Relaxed structures from a DFT study of these cases:
- the reaction Al* + F* + H2(g) → AlH* + HF(g) at a top Al atom (originally bonded to 3 O and 3 F) on fluorinated α-Al2O3(0001), with 15.3 F per nm²
- the reaction AlH* + 2 F* → Al vacancy + AlHF2(g) at a top Al atom (originally bonded to 3 O and 3 F) on fluorinated α-Al2O3(0001), with 15.3 F per nm²
- the reaction Al* + 3 F* → Al vacancy + AlF3(g) at a top Al atom (originally bonded to 3 O and 3 F) on fluorinated α-Al2O3(0001), with 15.3 F per nm²
- the reaction Al* + 3 F* + H2(g) → Al vacancy + AlHF2(g) + HF(g) at a top Al atom (originally bonded to 3 O and 3 F) on fluorinated α-Al2O3(0001), with 15.3 F per nm²
- gaseous AlHF2
- the reaction Al* + F* + SiH4(g) → AlH* + SiH3F(g) at a top Al atom (originally bonded to 3 O and 3 F) on fluorinated α-Al2O3(0001), with 15.3 F per nm²
- the reaction Al* + 3 F* + SiH4(g) → Al vacancy + AlHF2(g) + SiH3F(g) at a top Al atom (originally bonded to 3 O and 3 F) on fluorinated α-Al2O3(0001), with 15.3 F per nm²
- a top Al atom (originally bonded to 3 O and 3 F) carrying 1 H (the surface has 1 F fewer) on fluorinated α-Al2O3(0001), with 15.3 F per nm²

They can include metastable forms and reference structures, such as a clean host or a free molecule. Learned potentials proposed many of the starting structures, and made any amorphous part.

A slab (42 Al, 41 F, 1 H and 42 O atoms), relaxed in r2SCAN+rVV10 with the first 28 atoms held:
126
Lattice="12.5758 0 0 -6.2879 10.891 0 0 0 25" pbc="T T F"
F 10.91 0.639 6
F 1.387 1.123 6.001
F 3.873 1.349 6.001
F 6.419 2.195 6.001
F 9.472 2.679 6
F -0.618 2.905 6
F 1.928 3.751 6
F 4.981 4.235 6
F 7.466 4.461 6
F -2.563 5.307 6
F 0.489 5.791 6
F 2.975 6.017 6
F 5.521 6.863 6
F -4.002 7.347 6
F -1.516 7.573 6
F 1.03 8.419 6.001
F 4.082 8.903 6
F 6.568 9.129 6
F -3.462 9.975 6
F -0.409 10.459 6
F 2.077 10.684 6
Al 5.391 1.038 6.824
Al 0.899 2.593 6.824
Al 8.984 4.149 6.824
Al 4.492 5.705 6.824
Al 0.001 7.261 6.824
Al -4.491 8.817 6.824
Al 3.594 10.373 6.824
Al 2.695 0.519 7.153
Al 10.78 2.073 7.152
Al 6.289 3.631 7.154
Al 1.798 5.186 7.152
Al -2.694 6.743 7.153
Al 5.39 8.298 7.152
Al 0.898 9.854 7.152
O 4.279 0.077 8.067
O 6.777 0.555 8.067
O 9.6 0.923 8.061
O -0.21 1.632 8.063
O 2.288 2.114 8.066
O 5.114 2.48 8.067
O 7.874 3.188 8.067
O 10.372 3.667 8.067
O 0.623 4.037 8.065
O 3.383 4.745 8.065
O 5.882 5.225 8.066
O 8.708 5.592 8.068
O -1.111 6.3 8.068
O 1.388 6.779 8.066
O 4.215 7.147 8.065
O 6.975 7.857 8.067
O -3.103 8.337 8.067
O -0.277 8.703 8.067
O 2.481 9.409 8.065
O 4.98 9.889 8.061
O -4.768 10.261 8.067
Al 8.084 1.556 8.882
Al 3.596 3.113 8.881
Al -0.897 4.668 8.881
Al 7.189 6.226 8.883
Al 2.696 7.776 8.881
Al -1.797 9.335 8.883
Al 6.285 10.888 8.882
Al 5.39 1.038 9.428
Al 0.904 2.597 9.42
Al 8.984 4.146 9.427
Al 4.496 5.707 9.427
Al 0 7.261 9.427
Al -4.496 8.822 9.43
Al 3.585 10.366 9.416
O 8.361 0.111 10.241
O 11.179 0.479 10.212
O 1.107 0.974 10.244
O 3.869 1.669 10.244
O 6.701 2.038 10.243
O 9.204 2.514 10.245
O -0.615 3.222 10.239
O 2.21 3.598 10.24
O 4.71 4.074 10.242
O 7.465 4.781 10.243
O -2.285 5.143 10.25
O 0.214 5.628 10.243
O 2.974 6.337 10.241
O 5.801 6.712 10.243
O 8.3 7.187 10.244
O -1.521 7.892 10.245
O 1.306 8.262 10.243
O 3.806 8.741 10.239
O 6.563 9.462 10.245
O -3.189 9.82 10.248
O -0.687 10.297 10.245
Al 10.799 2.053 11.149
Al 2.684 0.522 11.167
Al 6.294 3.63 11.164
Al 1.802 5.188 11.161
Al -2.693 6.74 11.166
Al 5.395 8.315 11.163
Al 0.898 9.854 11.165
Al -0.033 0.056 11.486
Al 8.097 1.555 11.477
Al 3.599 3.114 11.475
Al -0.893 4.659 11.477
Al 7.184 6.229 11.477
Al 2.699 7.782 11.476
Al -1.801 9.338 11.479
H -0.518 1.455 12.241
F 7.064 0.404 12.313
F 9.618 1.23 12.308
F 2.565 1.967 12.313
F 5.113 2.799 12.311
F 7.608 3.023 12.311
F -1.879 3.473 12.327
F 0.625 4.351 12.31
F 3.114 4.584 12.309
F 6.161 5.069 12.312
F 8.699 5.912 12.313
F -1.385 6.123 12.316
F 1.671 6.625 12.31
F 4.215 7.476 12.31
F 6.702 7.702 12.311
F -2.822 8.177 12.315
F -0.285 9.027 12.314
F 2.209 9.248 12.312
F 5.246 9.757 12.307
F -4.802 10.612 12.321
F -2.296 10.802 12.317

A molecule (1 Al, 2 F and 1 H atoms), relaxed in r2SCAN+rVV10:
4
pbc="F F F"
Al -0.016 0.009 0.031
H -0.648 0.424 1.39
F 1.052 -1.228 -0.066
F -0.388 0.796 -1.355

A molecule (2 Al, 4 F and 2 H atoms), relaxed in r2SCAN+rVV10:
8
pbc="F F F"
Al 0.446 -0.683 1.111
H 1.214 0.02 2.262
F 0.084 -2.281 1.083
F 1.014 -0.219 -0.542
Al -0.446 0.684 -1.11
H -1.214 -0.023 -2.26
F -0.086 2.282 -1.086
F -1.014 0.221 0.543
